Relaxed structures: ZrNI on PbI2

In the stack, the two sheets are strained by up to about 3% to share a cell.

The stack (I44N26Pb9Zr26), relaxed in r2SCAN+rVV10:
105
Lattice="13.5675 0 0 -6.7838 11.7498 0 0 0 28.5275" pbc="T T F"
I 0.001 2.612 6.979
I 4.523 2.61 6.978
I 9.045 2.612 6.978
I -2.262 6.528 6.979
I 2.261 6.528 6.98
I 6.783 6.527 6.978
I -4.523 10.444 6.979
I 0.001 10.444 6.98
I 4.523 10.445 6.979
Pb 0 0 8.886
Pb 4.521 0.002 8.885
Pb 9.046 0.002 8.883
Pb 2.262 3.914 8.883
Pb 6.785 3.917 8.885
Pb 11.304 3.914 8.884
Pb -4.523 7.833 8.885
Pb -0.001 7.834 8.881
Pb 4.526 7.833 8.883
I 2.264 1.302 10.797
I 6.779 1.308 10.795
I 11.307 1.307 10.796
I 0.004 5.213 10.776
I 4.532 5.225 10.785
I 9.044 5.218 10.796
I -2.271 9.134 10.785
I 2.258 9.147 10.772
I 6.785 9.145 10.795
I 8.144 0.467 14.589
I 4.485 1.376 14.582
I 0.826 2.283 14.586
I 10.746 3.187 14.582
I 7.092 4.085 14.579
I 3.432 4.988 14.602
I -0.214 5.903 14.613
I -3.862 6.804 14.587
I 6.047 7.696 14.589
I 2.399 8.599 14.616
I -1.246 9.513 14.603
I -4.906 10.414 14.579
I 5.008 11.312 14.585
Zr 2.396 0.772 16.785
Zr 12.313 1.677 16.784
Zr 8.66 2.581 16.786
Zr 5.007 3.483 16.787
Zr 1.353 4.388 16.791
Zr -2.298 5.292 16.787
Zr 7.616 6.196 16.787
Zr 3.963 7.099 16.789
Zr 0.31 8.004 16.791
Zr -3.343 8.907 16.787
Zr 6.57 9.811 16.785
Zr 2.919 10.715 16.789
Zr -0.734 11.619 16.787
N 0.31 0.17 17.184
N 10.226 1.076 17.186
N 6.573 1.977 17.185
N 2.919 2.88 17.187
N -0.735 3.784 17.187
N 9.182 4.69 17.185
N 5.529 5.592 17.187
N 1.876 6.495 17.191
N -1.78 7.401 17.189
N 8.136 8.304 17.186
N 4.486 9.209 17.188
N 0.833 10.115 17.189
N -2.822 11.017 17.186
N 2.396 0.772 18.913
N 12.312 1.676 18.913
N 8.66 2.581 18.913
N 5.007 3.483 18.914
N 1.353 4.387 18.915
N -2.299 5.291 18.914
N 7.615 6.195 18.914
N 3.963 7.1 18.915
N 0.31 8.004 18.914
N -3.342 8.907 18.914
N 6.572 9.812 18.913
N 2.92 10.715 18.915
N -0.735 11.62 18.914
Zr 0.307 0.169 19.313
Zr 10.224 1.075 19.313
Zr 6.572 1.978 19.313
Zr 2.918 2.879 19.313
Zr -0.735 3.784 19.313
Zr 9.182 4.689 19.313
Zr 5.528 5.592 19.313
Zr 1.876 6.496 19.314
Zr -1.776 7.4 19.314
Zr 8.138 8.305 19.313
Zr 4.484 9.207 19.313
Zr 0.833 10.114 19.312
Zr -2.822 11.016 19.312
I 8.137 0.471 21.506
I 4.484 1.375 21.507
I 0.832 2.279 21.507
I 10.747 3.183 21.507
I 7.094 4.086 21.507
I 3.441 4.99 21.507
I -0.212 5.894 21.507
I -3.865 6.798 21.507
I 6.05 7.702 21.506
I 2.397 8.606 21.507
I -1.256 9.509 21.507
I -4.909 10.413 21.506
I 5.006 11.317 21.507
